Relaxed crystal structures

Cu2ZnSiSe2S2 (Pmn21), relaxed in r2SCAN:
{"group": "Pmn2_1", "cell": {"a": 7.58, "b": 6.573, "c": 6.248}, "sites": [["Cu", "4b", 0.2481, 0.1917, 0], ["Zn", "2a", 0, 0.3573, 0.4869], ["Si", "2a", 0, 0.6631, 0.9903], ["Se", "4b", 0.2412, 0.8353, 0.1167], ["S", "2a", 0, 0.3571, 0.11], ["S", "2a", 0, 0.6783, 0.6451]]}

Cu2ZnGeTe2S2 (Pmn21), relaxed in HSEsol:
{"group": "Pmn2_1", "cell": {"a": 8.011, "b": 6.838, "c": 6.47}, "sites": [["Cu", "4b", 0.2494, 0.2057, 0], ["Zn", "2a", 0, 0.3682, 0.457], ["Ge", "2a", 0, 0.6521, 0.9652], ["Te", "4b", 0.2513, 0.8365, 0.107], ["S", "2a", 0, 0.3475, 0.0947], ["S", "2a", 0, 0.6744, 0.6153]]}
